Relaxed structures: Im-3m Fe(110) on F-43m GaN(110)

8 cells of Fe(110) on 3 of GaN(110), with [001] along [1-1-2]; the film is strained by −3.5% and −3.5% in the plane and +3.9% along its normal. The learned potential PET-MAD placed the film on the substrate, for up to three pairs of terminations. DFT then relaxed up to 6 Å on each side of the interface, with the rest of the substrate held and the rest of the film rigid, and the same atoms of each slab alone.

The interface (Fe48Ga36N36), relaxed in r2SCAN+rVV10:
120
Lattice="3.1795 4.4965 0 -6.359 4.4965 0 0 0 43.2" pbc="T T F"
N -3.177 3.362 6.656
N 0.003 3.362 6.656
N -3.177 7.858 6.656
Ga -1.588 2.466 6.884
Ga 1.592 2.466 6.884
Ga -1.588 6.962 6.884
Ga 0.002 0.015 8.214
Ga -3.177 4.512 8.214
Ga 0.002 4.512 8.214
N -4.768 5.612 8.254
N -1.588 5.612 8.254
N 1.591 5.612 8.254
N -3.179 3.382 9.838
N 0.001 3.382 9.838
N -3.179 7.878 9.838
Ga -1.589 2.258 9.866
Ga 1.591 2.258 9.866
Ga -1.589 6.754 9.866
Ga 0 0 11.431
N -1.59 1.124 11.431
Ga -3.179 4.497 11.431
Ga 0 4.497 11.431
N -4.769 5.621 11.431
N -1.59 5.621 11.431
Ga -1.59 2.248 13.021
Ga 1.59 2.248 13.021
N -3.179 3.372 13.021
N 0 3.372 13.021
Ga -1.59 6.745 13.021
N -3.179 7.869 13.021
Ga 0 0 14.611
N -1.59 1.124 14.611
Ga -3.179 4.497 14.611
Ga 0 4.497 14.611
N -4.769 5.621 14.611
N -1.59 5.621 14.611
Ga -1.59 2.248 16.201
Ga 1.59 2.248 16.201
N -3.179 3.372 16.201
N 0 3.372 16.201
Ga -1.59 6.745 16.201
N -3.179 7.869 16.201
Ga 0 0 17.791
N -1.59 1.124 17.791
Ga -3.179 4.497 17.791
Ga 0 4.497 17.791
N -4.769 5.621 17.791
N -1.59 5.621 17.791
Ga -1.591 2.247 19.378
Ga 1.586 2.254 19.36
N -3.174 3.369 19.37
N -0.008 3.376 19.373
Ga -1.584 6.741 19.412
N -3.176 7.853 19.357
Ga -3.168 4.506 20.948
Ga 3.176 4.492 20.919
N -4.771 5.595 20.91
Ga -0.008 4.502 20.962
N 1.587 5.603 20.953
N -1.586 5.642 21.069
N 0 3.301 22.481
N -3.144 3.356 22.491
Ga -4.754 6.693 22.501
N -3.214 7.848 22.475
Ga -1.603 2.2 22.564
Ga -1.594 6.831 22.711
N -4.741 5.521 23.988
Ga 0.078 4.207 24.131
Ga -3.171 4.337 24.127
Ga -3.201 8.925 24.051
N 1.52 5.605 24.157
N -1.614 6.992 24.832
Fe -4.588 5.69 25.923
Fe -1.405 3.439 25.996
Fe 0.225 5.689 26.046
Fe -0.629 1.163 26.098
Fe -2.172 5.66 26.066
Fe -3.809 3.385 26.228
Fe -2.981 7.848 26.218
Fe 1.011 3.384 26.276
Fe -2.948 4.544 28.15
Fe -2.162 2.298 28.158
Fe 0.211 2.266 28.202
Fe -5.33 4.538 28.187
Fe -0.568 4.529 28.169
Fe 1.822 4.537 28.22
Fe -3.768 6.76 28.198
Fe -1.37 6.767 28.201
Fe -3.736 3.406 30.246
Fe -1.354 3.402 30.249
Fe -2.153 5.642 30.25
Fe -0.559 1.154 30.267
Fe 1.03 3.398 30.259
Fe -4.537 5.646 30.257
Fe 0.234 5.651 30.251
Fe -2.941 7.894 30.259
Fe -2.143 2.272 32.322
Fe 0.241 2.272 32.322
Fe -5.323 4.52 32.322
Fe -2.938 4.52 32.322
Fe -0.553 4.52 32.322
Fe 1.831 4.52 32.322
Fe -3.733 6.768 32.322
Fe -1.348 6.768 32.322
Fe -0.553 1.148 34.42
Fe -3.733 3.396 34.42
Fe -1.348 3.396 34.42
Fe 1.036 3.396 34.42
Fe -4.528 5.644 34.42
Fe -2.143 5.644 34.42
Fe 0.241 5.644 34.42
Fe -2.938 7.892 34.42
Fe -2.143 2.272 36.517
Fe 0.241 2.272 36.517
Fe -5.323 4.52 36.517
Fe -2.938 4.52 36.517
Fe -0.553 4.52 36.517
Fe 1.831 4.52 36.517
Fe -3.733 6.768 36.517
Fe -1.348 6.768 36.517

The strained slab of Im-3m Fe(110) alone (Fe48), relaxed in r2SCAN+rVV10:
48
Lattice="3.1795 4.4965 0 -6.359 4.4965 0 0 0 24" pbc="T T F"
Fe -0.341 0.791 6.828
Fe -3.521 3.039 6.828
Fe -1.136 3.039 6.828
Fe 1.248 3.039 6.828
Fe -4.316 5.288 6.828
Fe -1.931 5.288 6.828
Fe 0.454 5.288 6.828
Fe -2.726 7.536 6.828
Fe -1.931 1.915 8.891
Fe 0.454 1.915 8.891
Fe -5.111 4.163 8.891
Fe -2.726 4.163 8.891
Fe -0.341 4.163 8.891
Fe 2.043 4.163 8.891
Fe -3.521 6.412 8.891
Fe -1.136 6.412 8.891
Fe -0.341 0.791 10.968
Fe -3.521 3.039 10.968
Fe -1.136 3.039 10.968
Fe 1.248 3.039 10.968
Fe -4.316 5.287 10.968
Fe -1.931 5.287 10.968
Fe 0.454 5.287 10.968
Fe -2.726 7.536 10.968
Fe -1.931 1.915 13.049
Fe 0.454 1.915 13.049
Fe -5.111 4.163 13.049
Fe -2.726 4.163 13.049
Fe -0.341 4.163 13.049
Fe 2.043 4.163 13.049
Fe -3.521 6.412 13.049
Fe -1.136 6.412 13.049
Fe -0.341 0.791 15.146
Fe -3.521 3.039 15.146
Fe -1.136 3.039 15.146
Fe 1.248 3.039 15.146
Fe -4.316 5.287 15.146
Fe -1.931 5.287 15.146
Fe 0.454 5.287 15.146
Fe -2.726 7.536 15.146
Fe -1.931 1.915 17.244
Fe 0.454 1.915 17.244
Fe -5.111 4.163 17.244
Fe -2.726 4.163 17.244
Fe -0.341 4.163 17.244
Fe 2.043 4.163 17.244
Fe -3.521 6.412 17.244
Fe -1.136 6.412 17.244
